Relaxed surfaces of Ba3S3CaTe2 (P63/m)

Miller indices refer to the conventional cell with roughly a = 10.2 Å, c = 6.2 Å. A slab's termination, or an adsorbate's site, needn't be the most stable one. Unless it was free, the lattice is the bulk crystal's, which may come from another functional.

A (10-10) slab (12 Ba, 4 Ca, 12 S and 8 Te atoms), relaxed in r2SCAN+rVV10:
36
Lattice="6.2569 0 0 0 10.136 0 0 0 30.7246" pbc="T T F"
Te 3.307 10.107 7.989
Te 6.079 10.107 7.989
Ba 4.693 3.196 8.073
Ba 1.564 7.003 8.124
S 1.564 3.977 8.92
S 4.693 6.19 8.966
Ba 1.564 1.523 10.859
S 4.693 2.688 11.009
Ca 0 5.056 11.025
Ca 3.128 5.056 11.025
Ba 4.693 8.591 10.988
S 1.564 7.421 11.068
S 1.564 3.837 13.026
S 4.693 6.22 13.058
Te 0.181 10.128 13.87
Te 2.948 10.128 13.87
Ba 4.693 3.25 14.037
Ba 1.564 6.757 14.095
Ba 4.693 8.447 16.629
Ba 1.564 1.818 16.688
Te 3.309 5.076 16.855
Te 6.076 5.076 16.855
S 4.693 1.231 17.699
S 1.564 8.984 17.666
Ca 0 0.012 19.699
Ca 3.129 0.012 19.699
S 1.564 2.38 19.716
Ba 1.564 6.613 19.736
S 4.693 7.783 19.657
Ba 4.693 3.545 19.866
S 4.693 1.091 21.804
S 1.564 9.014 21.759
Ba 4.693 8.201 22.6
Ba 1.564 1.872 22.651
Te 0.178 5.097 22.735
Te 2.95 5.097 22.735

A (11-20) slab (18 Ba, 6 Ca, 18 S and 12 Te atoms), relaxed in r2SCAN+rVV10:
54
Lattice="6.2569 0 0 0 17.5561 0 0 0 32.9582" pbc="T T F"
Ba 4.693 8.839 8.142
S 1.564 8.843 8.96
Ba 1.564 5.694 9.889
Ba 1.564 11.969 9.946
S 4.693 6.801 10.213
S 4.693 10.827 10.249
Te 3.306 14.671 11.328
Te 6.079 14.671 11.328
Te 0.174 2.908 11.355
Te 2.954 2.908 11.355
Ca 0 8.812 11.523
Ca 3.129 8.812 11.523
S 1.564 6.802 12.616
S 1.564 10.816 12.653
Ba 4.693 0.048 12.915
Ba 4.693 5.645 13.231
Ba 4.693 11.929 13.294
S 4.693 8.782 13.779
S 1.564 0.013 14.187
Ba 1.564 14.552 14.684
Ba 1.564 3.029 14.752
Ba 1.564 8.781 15.052
S 4.693 2.066 15.305
S 4.693 15.512 15.257
Ca 0 0 16.479
Ca 3.128 0 16.479
Te 3.136 5.852 16.462
Te 6.25 5.852 16.462
Te 0.007 11.705 16.496
Te 3.121 11.705 16.496
S 1.564 2.044 17.702
S 1.564 15.49 17.653
Ba 4.693 8.775 17.906
Ba 4.693 14.527 18.206
Ba 4.693 3.004 18.274
S 4.693 17.543 18.771
S 1.564 8.774 19.179
Ba 1.564 5.627 19.664
Ba 1.564 11.911 19.727
Ba 1.564 17.508 20.043
S 4.693 6.74 20.305
S 4.693 10.755 20.342
Ca 0 8.744 21.435
Ca 3.128 8.744 21.435
Te 0.178 2.885 21.63
Te 2.951 2.885 21.63
Te 3.303 14.648 21.603
Te 6.083 14.648 21.603
S 1.564 6.729 22.709
S 1.564 10.756 22.746
Ba 4.693 5.587 23.012
Ba 4.693 11.862 23.069
S 4.693 8.713 23.999
Ba 1.564 8.717 24.817
